Relaxed point defects in MgBeSn2As4 (I-4)

Each is one defect in a periodic cell, named by the atoms that it adds and removes. Nearby atoms may have rearranged, and its site needn't be the most stable one. Unless it was free, the lattice is the bulk crystal's, which may come from another functional.

Si in place of one As atom (As23Be6Mg6SiSn12, charge +1), relaxed in r2SCAN+rVV10:
48
Lattice="2.8934 -8.6802 -5.8646 2.8934 8.6802 -5.8646 8.6802 -2.8934 5.8646" pbc="T T T"
Be 5.824 -2.835 -8.865
As 4.401 -4.122 -7.619
As 4.506 1.613 -7.468
As 7.119 -1.644 -7.408
Sn 5.597 -5.98 -6.331
Sn 5.776 -0.014 -5.888
Mg 2.924 2.907 -5.896
Mg 3.109 -8.436 -5.776
Mg 8.488 -3.118 -5.751
Sn 11.565 -0.093 -5.75
As 4.105 -1.372 -4.413
As 13.282 -4.334 -4.323
As 9.879 -1.441 -4.26
As 7.414 1.281 -4.326
As 4.195 4.503 -4.309
As 6.821 -4.976 -4.11
Si 4.758 -6.549 -3.936
Be 2.881 -0.034 -3.056
Sn 5.857 2.931 -3.009
Be 8.654 -5.91 -2.927
Be 2.921 -5.681 -2.875
Sn 5.638 -2.876 -2.905
Sn 11.574 -2.917 -2.903
Be 8.666 -0.023 -2.948
Be 8.71 5.804 -2.851
Sn 5.891 -8.687 -2.846
As 4.292 1.212 -1.78
As 9.928 -4.545 -1.619
As 7.331 -1.324 -1.618
As 9.994 1.29 -1.578
As 10.075 -10.264 -1.503
As 1.628 -1.197 -1.533
As 7.323 4.534 -1.516
As 7.459 -7.124 -1.442
As 4.163 -4.449 -1.44
Mg 11.488 -5.894 -0.07
Mg 5.826 -5.788 0.021
Sn 8.632 -2.931 -0.023
Mg 5.783 0.02 -0.048
Sn 8.762 2.965 -0.02
Sn 2.918 -2.79 0.085
As 10.257 -1.583 1.499
As 7.074 1.642 1.473
As 10.266 -7.374 1.64
As 7.059 -4.205 1.632
As 4.599 -1.534 1.635
Sn 8.61 0.006 2.813
Sn 8.697 -5.744 2.994

Si in place of one As atom (As63Be16Mg16SiSn32, charge -1), relaxed in r2SCAN+rVV10:
128
Lattice="11.5736 11.5736 0 -11.5736 11.5736 0 0 11.5736 11.7293" pbc="T T T"
Mg 0.018 0.023 0.007
Sn -8.667 8.688 0.01
Sn 2.892 8.66 0.004
Mg -5.803 11.572 0.002
Mg 5.8 11.578 0.001
Sn 8.693 14.445 -0.001
Sn -2.893 14.454 -0.001
Sn 2.898 14.455 -0.001
Sn -2.895 20.236 0.008
Sn -8.754 14.401 0.067
As -7.061 15.776 1.537
As -1.287 4.211 1.565
As -4.521 7.376 1.582
As 1.279 7.355 1.59
As -7.083 10.01 1.59
As -1.284 9.993 1.556
As 4.502 9.995 1.557
Si -10.385 13.182 1.605
As -4.516 13.154 1.584
As 1.277 13.152 1.584
As 7.069 13.15 1.586
As -1.286 15.786 1.557
As 4.503 15.783 1.56
As -4.519 18.934 1.584
As 1.274 18.943 1.576
As -1.281 21.564 1.551
Sn -2.9 5.793 2.917
Be -5.795 8.702 2.93
Be -0.002 8.689 2.93
Be 5.781 8.69 2.934
Sn -8.752 11.647 2.858
Sn -2.897 11.571 2.93
Sn 2.894 11.572 2.935
Be -5.793 14.491 2.934
Be -0.003 14.484 2.929
Be 5.787 14.479 2.931
Be 11.548 14.483 2.943
Sn -8.667 17.334 2.924
Sn -2.895 17.364 2.938
Sn 2.889 17.367 2.929
Be 0.006 20.277 2.935
Sn -2.882 23.147 2.935
As -1.309 7.39 4.289
As -4.46 9.952 4.297
As 1.324 9.954 4.296
As -7.09 13.167 4.274
As -1.308 13.179 4.287
As 4.48 13.179 4.293
As -10.254 15.731 4.292
As -4.454 15.742 4.3
As 1.325 15.745 4.293
As 7.113 15.747 4.29
As -7.098 18.959 4.29
As -1.305 18.972 4.287
As 4.48 18.968 4.291
As -4.461 21.527 4.291
As 1.346 21.535 4.282
As -1.324 24.755 4.314
Mg -8.658 14.459 5.847
Mg -2.88 8.682 5.861
Sn -5.789 11.57 5.851
Sn 0.004 11.564 5.867
Mg -2.879 14.469 5.871
Mg 2.9 14.47 5.868
Mg 8.677 14.474 5.876
Sn -5.783 17.348 5.867
Sn 5.788 17.344 5.863
Sn -11.555 17.351 5.86
Sn 0.001 17.351 5.864
Mg -8.669 20.252 5.866
Mg -2.884 20.257 5.866
Mg 2.897 20.269 5.857
Sn -5.778 23.133 5.866
Sn 0.009 23.119 5.851
As -1.617 10.258 7.449
As -4.182 12.887 7.419
As 1.609 12.891 7.429
As -7.407 16.044 7.449
As 4.169 16.049 7.449
As -9.966 18.682 7.432
As -4.178 18.678 7.427
As 1.612 18.683 7.417
As 7.396 18.677 7.42
As -7.406 21.836 7.447
As -1.614 21.833 7.449
As 4.173 21.837 7.445
As -4.182 24.467 7.43
As 1.61 24.461 7.416
As -1.611 27.627 7.444
As -1.611 16.047 7.453
Be -2.903 11.589 8.787
Be 2.901 11.597 8.805
Sn -5.786 14.467 8.797
Sn 0.009 14.478 8.817
Be -8.68 17.378 8.797
Be -2.895 17.373 8.798
Be 2.884 17.376 8.791
Be 8.68 17.374 8.792
Sn -11.569 20.258 8.806
Sn -5.79 20.256 8.799
Sn -0.002 20.252 8.797
Sn 5.787 20.258 8.795
Be -2.897 23.16 8.794
Be 2.889 23.161 8.792
Sn -5.801 26.033 8.81
Sn -0.001 26.038 8.789
As -1.574 12.84 10.143
As -4.199 27.646 10.148
As -4.199 16.069 10.158
As 1.614 16.069 10.159
As -7.359 18.642 10.165
As -1.567 18.632 10.164
As 4.217 18.636 10.153
As -9.989 21.866 10.155
As -4.205 21.866 10.157
As 1.589 21.856 10.155
As 7.376 21.859 10.156
As -7.371 24.446 10.176
As -1.568 24.422 10.158
As 4.218 24.421 10.159
As 1.586 27.644 10.151
As -1.573 30.211 10.157
Mg 0.022 17.346 11.722
Mg -5.779 17.365 11.726
Sn -2.895 20.243 11.726
Mg 0.01 23.147 11.727
Mg -5.78 28.931 11.725
Mg 0.008 28.938 11.724

Si in place of one As atom (As63Be16Mg16SiSn32, atomic moments summing to 0.4 μB), relaxed in r2SCAN+rVV10:
128
Lattice="11.5736 11.5736 0 -11.5736 11.5736 0 0 11.5736 11.7293" pbc="T T T"
Mg 0.017 0.024 -0.001
Mg -5.784 5.792 -0.001
Sn 2.891 8.662 0
Mg -5.783 11.57 -0.001
Mg 0.008 11.573 0
Mg 5.791 11.576 0.005
Sn -2.892 14.452 0.001
Sn 2.895 14.457 0.004
Sn 8.663 14.467 0.005
Mg -5.787 17.353 0.01
Mg 0.014 17.365 0.005
Sn 2.909 20.241 0.007
Sn -2.875 20.262 0.009
As -7.101 15.744 1.54
As -1.314 4.229 1.561
As -4.518 7.37 1.582
As 1.271 7.356 1.581
As -7.056 9.985 1.57
As -1.284 9.99 1.558
As 4.497 9.992 1.559
As -4.513 13.148 1.582
As 1.275 13.152 1.585
As 7.052 13.156 1.59
As -1.284 15.783 1.559
As 4.499 15.789 1.564
As -4.501 18.946 1.584
As 1.277 18.947 1.585
As -1.266 21.602 1.585
Si -10.264 13.259 1.7
Be -5.782 8.692 2.938
Be -0.004 8.687 2.93
Be 5.775 8.686 2.929
Sn -8.705 11.562 2.892
Sn -2.895 11.569 2.932
Sn 2.891 11.571 2.934
Sn 8.662 11.579 2.949
Be -5.807 14.466 2.925
Be -0.002 14.482 2.931
Be 5.778 14.487 2.936
Be 11.459 14.479 2.946
Sn -8.69 17.334 2.92
Sn -2.895 17.357 2.934
Sn 2.891 17.369 2.936
Sn 8.664 17.375 2.937
Be 0.007 20.274 2.943
As -1.306 7.391 4.296
As -4.453 9.95 4.303
As 1.321 9.952 4.292
As -7.094 13.15 4.286
As -1.306 13.177 4.287
As 4.477 13.178 4.291
As -10.266 15.709 4.276
As -4.475 15.734 4.283
As 1.324 15.745 4.295
As 7.106 15.749 4.298
As -7.106 18.948 4.278
As -1.312 18.969 4.286
As 4.481 18.972 4.295
As -4.475 21.52 4.298
As 1.338 21.516 4.309
As -1.349 24.747 4.333
Mg -8.671 14.451 5.848
Mg -2.874 8.684 5.875
Sn 0.006 11.562 5.863
Mg -2.889 14.468 5.854
Mg 2.904 14.473 5.865
Mg 8.666 14.487 5.892
Sn -5.791 17.34 5.859
Sn 0.004 17.358 5.858
Sn 5.788 17.354 5.869
Mg -8.674 20.245 5.854
Mg -2.886 20.256 5.865
Mg 2.911 20.259 5.878
Sn -5.789 23.132 5.867
Sn 0.008 23.125 5.864
Sn 5.799 23.13 5.872
Sn 0.003 28.91 5.862
As -4.166 12.896 7.436
As 1.61 12.891 7.423
As -7.416 16.041 7.439
As 4.173 16.049 7.448
As -1.622 16.053 7.432
As -9.967 18.676 7.425
As -4.183 18.671 7.418
As 1.61 18.68 7.424
As 7.399 18.682 7.431
As -7.409 21.821 7.44
As -1.618 21.831 7.45
As -4.181 24.459 7.428
As 1.608 24.463 7.425
As -1.61 10.266 7.46
As 4.18 21.835 7.461
As -1.618 27.63 7.464
Be -2.881 11.593 8.811
Be 2.901 11.587 8.788
Sn 0.006 14.491 8.783
Sn 5.789 14.469 8.797
Be -8.686 17.371 8.792
Be -2.898 17.373 8.789
Be 2.897 17.382 8.788
Be 8.677 17.385 8.809
Sn -0.004 20.25 8.799
Sn -11.565 20.263 8.809
Sn -5.789 20.251 8.794
Sn 5.794 20.257 8.809
Be -2.897 23.156 8.797
Be 2.889 23.161 8.799
Sn -0.002 26.038 8.801
Sn 5.779 26.041 8.795
As -4.212 16.079 10.147
As 1.6 16.08 10.138
As -7.341 24.42 10.14
As -1.556 12.884 10.169
As -7.36 18.634 10.154
As -1.57 18.626 10.158
As 4.222 18.634 10.162
As -9.971 21.877 10.171
As -4.202 21.855 10.154
As 1.585 21.856 10.155
As 7.381 21.87 10.165
As -1.572 24.419 10.161
As 4.215 24.422 10.163
As -4.202 27.649 10.161
As 1.585 27.646 10.156
As -1.563 30.222 10.17
Sn 2.842 14.393 11.697
Mg 0.014 17.348 11.721
Sn -2.891 20.236 11.727

Sb in place of one Sn atom (As24Be6Mg6SbSn11, charge -1), relaxed in r2SCAN+rVV10:
48
Lattice="2.8934 -8.6802 -5.8646 2.8934 8.6802 -5.8646 8.6802 -2.8934 5.8646" pbc="T T T"
Sn 8.662 -0.029 -8.78
Be 5.765 2.865 -8.761
Be 5.719 -2.875 -8.722
As 4.437 -4.192 -7.388
As 7.09 -1.665 -7.429
As 4.483 1.565 -7.403
Mg 8.677 -2.923 -5.854
Sn 11.524 0.022 -5.855
Mg 8.674 2.846 -5.861
Mg 2.916 2.892 -5.87
Sn 5.694 5.829 -5.855
Sn 5.785 -5.807 -5.848
Sn 5.852 -0.029 -5.845
As 4.158 -7.121 -4.272
As 13.259 -4.559 -4.313
As 7.375 -4.473 -4.259
As 4.193 -1.314 -4.282
As 9.886 -1.271 -4.305
As 7.612 1.11 -4.31
As 3.952 4.661 -4.34
Sn 11.591 -2.901 -3.06
Sb 5.801 2.898 -3.135
Be 2.913 0.025 -2.959
Be 8.697 -5.778 -2.93
Sn 5.756 -2.91 -2.882
Be 8.703 -0.094 -2.855
Sn 11.555 2.879 -2.917
Be 8.655 5.763 -2.921
As 7.363 -7.056 -1.607
As 10.014 -4.493 -1.581
As 1.577 -1.237 -1.622
As 9.992 1.237 -1.569
As 4.224 1.305 -1.578
As 9.95 -10.299 -1.542
As 4.151 -4.511 -1.513
As 7.351 -1.316 -1.517
As 7.365 4.478 -1.546
Mg 11.543 -5.774 0.026
Sn 8.691 -2.933 0.017
Mg 5.768 0.007 0.011
Sn 8.699 2.856 -0.001
Mg 11.568 5.765 -0.005
As 10.275 -7.383 1.595
As 7.048 -4.229 1.582
As 4.482 -1.596 1.573
As 10.283 -1.567 1.572
As 7.07 1.573 1.584
Sn 8.662 -0.016 2.958

Sb in place of one Sn atom (As24Be6Mg6SbSn11, atomic moments summing to 0.5 μB), relaxed in r2SCAN+rVV10:
48
Lattice="2.8934 -8.6802 -5.8646 2.8934 8.6802 -5.8646 8.6802 -2.8934 5.8646" pbc="T T T"
Be 5.796 -2.918 -8.819
As 7.173 -1.667 -7.485
As 4.451 1.678 -7.47
As 4.482 -4.171 -7.431
Sn 5.787 -5.784 -5.856
Mg 2.894 -2.906 -5.86
Sb 5.789 -0.018 -5.866
Sn 11.569 -0.025 -5.855
Sn 5.798 5.77 -5.86
Mg 2.896 8.663 -5.867
Mg 8.699 -2.923 -5.845
Mg 2.885 2.887 -5.847
As 4.184 -7.118 -4.293
As 7.396 -4.481 -4.268
As 13.204 -4.493 -4.286
As 9.964 -1.34 -4.275
As 4.186 4.454 -4.289
As 4.133 -1.362 -4.212
As 7.454 1.339 -4.235
Be 2.918 -5.79 -2.961
Sn 5.818 -8.69 -2.945
Be 8.694 -5.792 -2.926
Sn 5.789 -2.911 -2.893
Sn 11.593 -2.911 -2.921
Be 2.882 0.007 -2.903
Be 8.693 -0.035 -2.923
Sn 5.791 2.885 -2.91
Sn 11.581 2.875 -2.926
Be 8.688 5.769 -2.933
As 9.994 -10.303 -1.566
As 7.385 -7.079 -1.568
As 4.21 -4.538 -1.556
As 9.995 -4.514 -1.554
As 1.581 -1.305 -1.56
As 7.376 -1.291 -1.558
As 9.999 1.268 -1.568
As 7.378 4.503 -1.565
As 4.205 1.272 -1.55
Mg 5.811 -5.797 -0.002
Sn 8.688 -2.899 0.019
Mg 5.802 -0.004 0.009
Sn 8.69 2.884 -0.001
As 10.29 -7.38 1.572
As 7.077 -4.219 1.587
As 4.531 -1.6 1.569
As 10.293 -1.582 1.596
As 7.081 1.579 1.584
Sn 8.683 -0.001 2.95

Sb in place of one Sn atom (As64Be16Mg16SbSn31, charge +1), relaxed in r2SCAN+rVV10:
128
Lattice="11.5736 11.5736 0 -11.5736 11.5736 0 0 11.5736 11.7293" pbc="T T T"
Mg 5.792 5.794 0.004
Sn 2.9 8.666 0.008
Mg 0.035 11.56 0.018
Mg 5.795 11.575 0.003
Sn 2.908 14.429 0.025
Sn -2.908 14.482 0.026
Mg -0.022 17.378 0.017
Sn -2.898 20.245 0.007
As -1.287 4.211 1.556
As -4.516 7.368 1.584
As 1.275 7.367 1.584
As -7.07 9.994 1.557
As -1.294 9.995 1.561
As 4.502 9.999 1.562
As -4.515 13.145 1.591
As -10.299 13.153 1.581
As 1.27 13.151 1.599
As 7.058 13.156 1.582
As -7.071 15.783 1.556
As -1.286 15.787 1.575
As 4.5 15.792 1.564
As -4.514 18.94 1.587
As 1.278 18.941 1.583
As -1.288 21.573 1.559
Be -0.005 2.908 2.92
Sn 2.899 5.792 2.925
Be -5.792 8.694 2.932
Be 0 8.697 2.93
Be 5.782 8.696 2.932
Sn -8.68 11.575 2.925
Sn -2.894 11.571 2.943
Sn 2.895 11.569 2.943
Sn 8.669 11.572 2.926
Be -5.793 14.487 2.934
Be -0.005 14.482 2.943
Be 5.784 14.481 2.933
Sn -2.9 17.371 2.944
Sn 2.889 17.365 2.941
Sn 8.674 17.358 2.928
Be -0.009 20.268 2.93
As -1.315 7.393 4.287
As -4.466 9.95 4.298
As 1.322 9.955 4.298
As -7.094 13.172 4.291
As -1.309 13.179 4.296
As 4.479 13.181 4.292
As -10.247 15.74 4.279
As -4.463 15.743 4.297
As 1.323 15.743 4.299
As 7.11 15.747 4.298
As -7.096 18.969 4.289
As -1.307 18.97 4.295
As 4.481 18.969 4.294
As -4.463 21.528 4.294
As 1.331 21.528 4.291
As -1.312 24.756 4.277
Mg 8.673 14.443 5.849
Mg -8.656 14.5 5.847
Sn -11.543 17.363 5.842
Sn -0.025 23.121 5.843
Mg -2.885 8.684 5.868
Mg 2.906 8.688 5.861
Sn 0.005 11.562 5.869
Mg -2.884 14.474 5.868
Mg 2.9 14.467 5.868
Sn -0.002 17.347 5.868
Sn 5.787 17.347 5.869
Sn -5.782 17.355 5.859
Mg -2.888 20.257 5.863
Mg 2.901 20.255 5.868
Sn -5.787 23.131 5.86
Sn 5.79 23.133 5.869
As -1.622 10.263 7.448
As -4.178 12.891 7.425
As 1.609 12.89 7.427
As -7.394 16.048 7.446
As -9.967 18.686 7.424
As -4.177 18.677 7.424
As 1.61 18.674 7.423
As 7.403 18.669 7.422
As 4.162 21.839 7.448
As -4.188 24.465 7.424
As 1.612 24.462 7.408
As -1.619 27.626 7.435
As -1.62 16.048 7.452
As 4.166 16.046 7.451
As -7.405 21.836 7.451
As -1.615 21.829 7.452
Sn -0.007 8.69 8.798
Be -2.898 11.589 8.796
Be 2.889 11.588 8.796
Sn -5.78 14.472 8.8
Sn -0.003 14.467 8.799
Sn 5.775 14.462 8.8
Be -8.677 17.38 8.768
Be -2.897 17.375 8.797
Be 2.889 17.374 8.796
Be 8.672 17.381 8.823
Sn 0.002 20.245 8.798
Sn -5.79 20.253 8.791
Sn 5.785 20.253 8.809
Be -2.905 23.156 8.772
Be 2.895 23.154 8.823
Sb -0.003 26.042 8.8
As -1.572 12.848 10.158
As -4.2 16.077 10.157
As 1.586 16.074 10.153
As -7.366 18.627 10.163
As -1.57 18.633 10.16
As 4.214 18.635 10.16
As -9.989 21.862 10.155
As -4.197 21.866 10.158
As 1.584 21.85 10.157
As 7.372 21.862 10.155
As -7.361 24.419 10.162
As -1.576 24.421 10.177
As 4.221 24.427 10.158
As -4.209 27.644 10.155
As 1.588 27.651 10.169
As -1.571 30.221 10.162
Mg 0.004 11.578 11.727
Mg -5.778 17.364 11.727
Mg 0.011 17.362 11.728
Sn -2.894 20.239 11.728
Mg -5.782 23.149 11.727
Sn -8.68 26.031 11.728
Sn 8.681 26.025 11.728
Sn 2.894 31.816 11.727

Ag in place of one Mg atom (AgAs24Be6Mg5Sn12, charge -1), relaxed in r2SCAN+rVV10:
48
Lattice="2.8934 -8.6802 -5.8646 2.8934 8.6802 -5.8646 8.6802 -2.8934 5.8646" pbc="T T T"
Be 5.779 -2.902 -8.813
As 7.102 -1.605 -7.451
As 4.464 -4.183 -7.449
As 4.47 1.613 -7.444
Sn 5.755 -5.79 -5.85
Mg 8.684 -2.881 -5.874
Sn 5.783 -0.004 -5.877
Mg 8.685 2.89 -5.861
As 4.144 -7.114 -4.309
As 7.402 -4.467 -4.303
As 13.206 -4.469 -4.301
As 4.176 -1.323 -4.297
As 9.978 -1.319 -4.288
As 7.391 1.309 -4.289
As 4.182 4.475 -4.307
Sn 5.775 -8.646 -2.951
Be 2.906 -5.791 -2.95
Be 8.676 -5.787 -2.939
Sn 5.792 -2.9 -2.936
Sn 11.59 -2.919 -2.943
Be 2.889 -0.007 -2.944
Be 8.69 -0.003 -2.939
Sn 5.784 2.9 -2.929
As 9.996 -10.325 -1.559
As 7.368 -7.064 -1.566
As 4.213 -4.507 -1.571
As 9.986 -4.503 -1.565
As 1.571 -1.253 -1.569
As 7.363 -1.278 -1.571
As 4.19 1.294 -1.574
As 9.992 1.301 -1.575
As 7.37 4.507 -1.571
Sn 8.69 -8.696 -0.024
Mg 11.568 -5.803 -0.005
Sn 2.889 -2.873 -0.026
Sn 8.674 -2.896 0.005
Mg 5.77 0.002 -0.005
Mg 11.565 0 -0.009
Sn 8.687 2.905 0.019
Ag 11.569 5.776 0.001
As 10.285 -7.383 1.57
As 7.068 -4.21 1.581
As 4.489 -1.572 1.579
As 10.279 -1.571 1.577
As 7.056 1.579 1.565
Sn 8.708 -5.774 2.94
Be 5.784 -2.883 2.924
Sn 8.644 -0.014 2.948

Ag in place of one Mg atom (AgAs24Be6Mg5Sn12, charge +1), relaxed in r2SCAN+rVV10:
48
Lattice="2.8934 -8.6802 -5.8646 2.8934 8.6802 -5.8646 8.6802 -2.8934 5.8646" pbc="T T T"
Be 5.776 -2.835 -8.804
Sn 8.713 -0.027 -8.762
Be 5.76 2.845 -8.793
As 4.466 -4.186 -7.441
As 7.081 -1.596 -7.427
As 4.452 1.609 -7.428
Sn 5.781 -5.81 -5.872
Mg 8.65 -2.9 -5.855
Sn 5.779 0.015 -5.855
Mg 8.668 2.874 -5.887
Sn 11.6 -0.062 -5.811
Sn 5.771 5.828 -5.834
As 4.2 -7.197 -4.304
As 7.399 -4.509 -4.276
As 13.144 -4.369 -4.295
As 4.193 -1.34 -4.303
As 9.925 -1.311 -4.274
As 7.378 1.338 -4.29
As 4.147 4.508 -4.299
Be 2.947 0.038 -2.975
Be 8.652 5.722 -2.964
Be 8.691 -5.819 -2.931
Sn 5.815 -2.892 -2.938
Sn 11.514 -2.881 -2.891
Be 8.669 0.032 -2.932
Sn 5.772 2.923 -2.942
As 7.412 -7.114 -1.552
As 4.176 -4.48 -1.61
As 9.969 -4.523 -1.554
As 7.374 -1.275 -1.574
As 1.618 -1.209 -1.641
As 4.228 1.294 -1.582
As 9.98 1.325 -1.571
As 7.335 4.519 -1.573
Mg 11.572 -5.799 -0.008
Sn 8.671 -2.892 -0.003
Mg 5.813 0.019 -0.011
Mg 11.558 0.033 -0.012
Sn 8.669 2.938 0.005
As 7.055 -4.225 1.536
As 10.305 -1.584 1.545
As 10.312 -7.374 1.585
As 4.533 -1.563 1.572
As 7.098 1.571 1.594
Sn 8.662 -5.763 2.927
Sn 8.707 -0.04 2.933
As 7.077 -1.697 4.243
Ag 8.69 -2.921 5.814

Ag in place of one Mg atom (AgAs24Be6Mg5Sn12, charge +3), relaxed in r2SCAN+rVV10:
48
Lattice="2.8934 -8.6802 -5.8646 2.8934 8.6802 -5.8646 8.6802 -2.8934 5.8646" pbc="T T T"
Be 5.858 -2.874 -8.753
Sn 8.694 -0.079 -8.764
Be 5.687 2.842 -8.771
As 4.464 -4.149 -7.439
As 7.095 -1.603 -7.379
As 4.439 1.594 -7.399
Sn 5.73 -5.828 -5.917
Mg 8.629 -2.964 -5.817
Sn 11.588 -0.062 -5.81
Sn 5.776 0.013 -5.813
Mg 2.891 2.931 -5.84
Sn 5.768 5.817 -5.816
As 4.135 -7.18 -4.268
As 10.069 -7.001 -4.298
As 4.142 -1.324 -4.29
As 9.931 -1.347 -4.275
As 7.404 1.335 -4.29
As 4.188 4.485 -4.259
As 7.288 -4.534 -4.241
As 13.228 -4.413 -4.204
Be 8.665 -5.797 -2.978
Be 2.902 0.055 -2.961
Sn 5.75 -2.868 -2.918
Sn 11.523 -2.886 -2.874
Be 8.66 0.012 -2.934
Sn 5.815 2.911 -2.923
As 10.039 -10.295 -1.646
As 7.416 -7.129 -1.607
As 4.137 -4.488 -1.615
As 9.939 -4.538 -1.567
As 7.365 -1.275 -1.58
As 1.564 -1.245 -1.622
As 4.223 1.291 -1.576
As 10.018 1.292 -1.593
As 7.365 4.564 -1.572
Sn 8.757 2.975 -0.08
Mg 5.774 -5.81 -0.04
Mg 11.552 -5.783 -0.008
Sn 8.654 -2.889 -0.005
Mg 5.844 0.072 -0.008
Ag 11.537 5.745 -0.021
As 7.047 -4.23 1.526
As 10.286 -1.585 1.542
As 4.558 -1.54 1.546
As 10.309 -7.378 1.566
Sn 8.651 -5.791 2.886
Be 5.799 -2.938 2.897
Sn 8.741 0.035 2.885

Ag in place of one Mg atom (AgAs24Be6Mg5Sn12, atomic moments summing to 0.6 μB), relaxed in r2SCAN+rVV10:
48
Lattice="2.8934 -8.6802 -5.8646 2.8934 8.6802 -5.8646 8.6802 -2.8934 5.8646" pbc="T T T"
Be 5.773 -2.87 -8.803
Sn 8.68 0.01 -8.784
Be 5.793 2.871 -8.802
As 4.466 -4.174 -7.436
As 7.088 -1.6 -7.434
As 4.466 1.615 -7.437
Sn 5.774 -5.786 -5.853
Mg 8.672 -2.883 -5.865
Sn 5.778 0.011 -5.865
Mg 8.674 2.884 -5.875
Sn 11.603 -0.04 -5.844
As 4.176 -7.139 -4.311
As 7.405 -4.476 -4.286
As 13.181 -4.435 -4.303
As 4.181 -1.322 -4.291
As 9.963 -1.317 -4.279
As 7.386 1.325 -4.288
As 4.161 4.489 -4.294
Be 2.91 0.035 -2.957
Be 8.667 5.753 -2.952
Be 8.684 -5.794 -2.931
Sn 5.806 -2.886 -2.935
Sn 11.569 -2.903 -2.922
Be 8.684 0.015 -2.938
Sn 5.782 2.912 -2.932
As 10 -10.338 -1.613
As 7.394 -7.092 -1.558
As 4.191 -4.477 -1.586
As 9.982 -4.505 -1.558
As 7.37 -1.269 -1.571
As 1.581 -1.236 -1.618
As 4.204 1.303 -1.573
As 9.982 1.31 -1.568
As 7.357 4.514 -1.567
Mg 11.57 -5.79 -0.002
Sn 2.874 -2.856 0.018
Sn 8.674 -2.887 -0.002
Mg 5.785 0.011 -0.009
Mg 11.569 0.019 -0.016
Sn 8.677 2.917 0.019
As 10.304 -7.372 1.583
As 7.061 -4.215 1.554
As 4.508 -1.56 1.585
As 10.293 -1.567 1.556
As 7.065 1.575 1.577
Sn 8.671 -5.777 2.928
Sn 8.685 -0.004 2.93
Ag 8.68 -2.902 5.84

Ag in place of one Mg atom (AgAs24Be6Mg5Sn12, charge +2, atomic moments summing to 0.6 μB), relaxed in r2SCAN+rVV10:
48
Lattice="2.8934 -8.6802 -5.8646 2.8934 8.6802 -5.8646 8.6802 -2.8934 5.8646" pbc="T T T"
Be 5.821 -2.868 -8.775
Sn 8.692 -0.05 -8.759
Be 5.725 2.86 -8.773
As 4.467 -4.168 -7.438
As 7.083 -1.601 -7.404
As 4.448 1.601 -7.418
Sn 5.757 -5.815 -5.896
Mg 8.666 2.873 -5.894
Mg 8.644 -2.932 -5.841
Sn 11.596 -0.06 -5.81
Sn 5.774 0.014 -5.834
Sn 5.774 5.821 -5.816
As 4.159 -7.172 -4.285
As 7.346 -4.521 -4.266
As 13.196 -4.41 -4.252
As 4.164 -1.334 -4.292
As 9.933 -1.336 -4.28
As 7.392 1.331 -4.292
As 4.173 4.488 -4.278
Be 8.68 -5.806 -2.954
Be 2.913 0.044 -2.966
Be 8.68 5.734 -2.961
Sn 5.79 -2.881 -2.928
Sn 11.53 -2.885 -2.886
Be 8.671 0.016 -2.938
Sn 5.797 2.91 -2.928
As 10.016 -10.322 -1.643
As 7.413 -7.121 -1.584
As 4.16 -4.474 -1.611
As 9.96 -4.532 -1.567
As 7.371 -1.273 -1.579
As 1.578 -1.243 -1.637
As 4.217 1.289 -1.582
As 9.996 1.302 -1.585
As 7.356 4.538 -1.576
Mg 11.564 -5.79 -0.01
Sn 8.67 -2.892 -0.012
Mg 5.826 0.045 -0.015
Mg 11.566 0.033 0.002
Sn 8.714 2.951 -0.038
Ag 11.565 5.755 -0.036
As 7.053 -4.225 1.527
As 10.294 -1.582 1.542
As 10.31 -7.374 1.573
As 4.546 -1.542 1.566
As 7.128 1.621 1.571
Sn 8.65 -5.787 2.902
Sn 8.726 0.012 2.903

V in place of one Sn atom (As24Be6Mg6Sn11V, charge +1), relaxed in r2SCAN+rVV10:
48
Lattice="2.8934 -8.6802 -5.8646 2.8934 8.6802 -5.8646 8.6802 -2.8934 5.8646" pbc="T T T"
Be 5.789 -2.94 -8.772
Sn 8.665 0.034 -8.763
As 4.454 -4.191 -7.425
As 4.643 1.471 -7.362
As 6.96 -1.489 -7.347
Sn 5.789 -5.783 -5.864
Mg 2.941 -2.82 -5.859
Mg 8.667 -2.84 -5.865
V 5.797 0.002 -5.873
Mg 2.941 2.831 -5.878
Mg 8.619 2.831 -5.864
As 4.344 -1.136 -4.386
As 7.246 1.144 -4.371
As 4.175 -7.086 -4.279
As 7.42 -4.465 -4.31
As 13.21 -4.506 -4.29
As 10.039 -1.307 -4.286
As 4.169 4.455 -4.297
Be 2.856 0.009 -2.962
Be 8.682 -5.786 -2.937
Be 2.913 -5.742 -2.937
Sn 5.833 -2.873 -2.949
Sn 11.604 -2.931 -2.917
Be 8.727 -0.022 -2.936
Sn 5.752 2.86 -2.929
Be 8.65 5.775 -2.928
As 9.991 -10.308 -1.573
As 4.222 -4.455 -1.585
As 9.987 -4.506 -1.563
As 1.582 -1.278 -1.595
As 7.371 -1.262 -1.569
As 4.169 1.253 -1.577
As 10.016 1.261 -1.576
As 7.337 4.475 -1.58
As 7.373 -7.053 -1.549
Sn 8.734 -8.653 -0.007
Sn 2.88 -2.88 0.001
Sn 8.63 -2.924 -0.001
Mg 0.012 0.001 0.002
Mg 5.755 -0.014 0.009
Sn 8.676 2.867 0.011
As 10.253 -1.593 1.546
As 10.329 -7.319 1.583
As 7.008 -4.242 1.578
As 4.458 -1.578 1.614
As 7.056 1.566 1.576
Sn 8.67 -5.78 2.927
Sn 8.667 -0.013 2.93
